Relaxed surfaces of BaPdZn (P63/mmc)

Miller indices refer to the conventional cell with roughly a = 4.5 Å, c = 9.0 Å. A slab's termination, or an adsorbate's site, needn't be the most stable one. Unless it was free, the lattice is the bulk crystal's, which may come from another functional.

A (10-12) slab (6 Ba, 6 Pd and 6 Zn atoms), relaxed in RPBE:
18
Lattice="4.588 0 0 0 12.2965 0 0 0 22.875" pbc="T T F"
Zn 2.294 4.508 8.016
Pd 0 10.789 8.265
Ba 2.294 1.031 8.41
Ba 0 7.288 8.511
Pd 0 3.703 8.92
Zn 2.294 9.837 8.923
Zn 0 1.972 10.896
Pd 2.294 8.027 10.901
Ba 2.294 4.593 11.437
Ba 0 10.742 11.437
Pd 2.294 1.16 11.974
Zn 0 7.214 11.979
Pd 0 5.484 13.955
Zn 2.294 11.647 13.952
Ba 0 1.899 14.364
Ba 2.294 8.155 14.465
Pd 0 10.694 14.61
Zn 2.294 4.679 14.859

A (10-12) slab with N added as an adsorbate (12 Ba, 1 N, 12 Pd and 12 Zn atoms), relaxed in RPBE with the first 20 atoms held:
37
Lattice="9.1759 0 0 0 12.2965 0 0 0 22.875" pbc="T T F"
Zn 2.294 4.508 6.766
Zn 6.882 4.508 6.766
Pd 0 10.789 7.015
Pd 4.588 10.789 7.015
Ba 2.294 1.031 7.16
Ba 6.882 1.031 7.16
Ba 0 7.288 7.261
Ba 4.588 7.288 7.261
Pd 0 3.703 7.67
Pd 4.588 3.703 7.67
Zn 2.294 9.837 7.673
Zn 6.882 9.837 7.673
Zn 0 1.972 9.646
Zn 4.588 1.972 9.646
Pd 2.294 8.027 9.651
Pd 6.882 8.027 9.651
Ba 2.294 4.593 10.187
Ba 6.882 4.593 10.187
Ba 0 10.742 10.187
Ba 4.588 10.742 10.187
Pd 6.882 1.161 10.66
Pd 2.294 1.302 10.655
Zn 4.593 7.232 10.736
Zn 9.171 7.232 10.736
Zn 6.882 11.613 12.639
N 2.294 1.201 12.738
Pd 0.008 5.53 12.731
Pd 4.58 5.53 12.731
Ba 2.294 8.128 13.235
Ba 6.882 8.158 13.23
Zn 2.294 11.579 13.17
Ba 0.013 1.859 13.324
Ba 4.575 1.859 13.324
Pd 4.657 10.538 13.35
Pd 9.107 10.538 13.35
Zn 6.882 4.743 13.579
Zn 2.294 4.741 13.661

A (10-12) slab with N added as an adsorbate (12 Ba, 1 N, 12 Pd and 12 Zn atoms), relaxed in RPBE with the first 20 atoms held:
37
Lattice="9.1759 0 0 0 12.2965 0 0 0 22.875" pbc="T T F"
Zn 2.294 4.508 6.766
Zn 6.882 4.508 6.766
Pd 0 10.789 7.015
Pd 4.588 10.789 7.015
Ba 2.294 1.031 7.16
Ba 6.882 1.031 7.16
Ba 0 7.288 7.261
Ba 4.588 7.288 7.261
Pd 0 3.703 7.67
Pd 4.588 3.703 7.67
Zn 2.294 9.837 7.673
Zn 6.882 9.837 7.673
Zn 0 1.972 9.646
Zn 4.588 1.972 9.646
Pd 2.294 8.027 9.651
Pd 6.882 8.027 9.651
Ba 2.294 4.593 10.187
Ba 6.882 4.593 10.187
Ba 0 10.742 10.187
Ba 4.588 10.742 10.187
Zn 0 7.41 10.629
Pd 2.303 1.106 10.692
Pd 6.873 1.106 10.692
Zn 4.588 7.115 10.846
Pd 0 5.872 12.568
Zn 2.312 11.55 12.71
Zn 6.864 11.55 12.71
Pd 4.588 5.254 12.911
Ba 4.588 1.894 13.117
Ba 0 1.702 13.257
Ba 2.289 8.081 13.29
Ba 6.887 8.081 13.29
Pd 0 10.567 13.338
Pd 4.588 10.575 13.362
Zn 2.026 4.523 13.681
Zn 7.15 4.523 13.681
N 0 4.183 13.773

A (10-12) slab (12 Ba, 12 Pd and 12 Zn atoms), relaxed in RPBE with the first 20 atoms held:
36
Lattice="9.1759 0 0 0 12.2965 0 0 0 22.875" pbc="T T F"
Zn 2.294 4.508 6.766
Zn 6.882 4.508 6.766
Pd 0 10.789 7.015
Pd 4.588 10.789 7.015
Ba 2.294 1.031 7.16
Ba 6.882 1.031 7.16
Ba 0 7.288 7.261
Ba 4.588 7.288 7.261
Pd 0 3.703 7.67
Pd 4.588 3.703 7.67
Zn 2.294 9.837 7.673
Zn 6.882 9.837 7.673
Zn 0 1.972 9.646
Zn 4.588 1.972 9.646
Pd 2.294 8.027 9.651
Pd 6.882 8.027 9.651
Ba 2.294 4.593 10.187
Ba 6.882 4.593 10.187
Ba 0 10.742 10.187
Ba 4.588 10.742 10.187
Pd 2.294 1.15 10.723
Pd 6.882 1.15 10.723
Zn 0 7.213 10.734
Zn 4.588 7.213 10.734
Pd 0 5.468 12.711
Pd 4.588 5.468 12.711
Zn 2.294 11.614 12.73
Zn 6.882 11.614 12.732
Ba 0 1.87 13.103
Ba 4.588 1.87 13.103
Ba 2.294 8.141 13.221
Ba 6.882 8.141 13.222
Pd 0 10.663 13.357
Pd 4.587 10.663 13.357
Zn 2.294 4.652 13.607
Zn 6.882 4.653 13.607
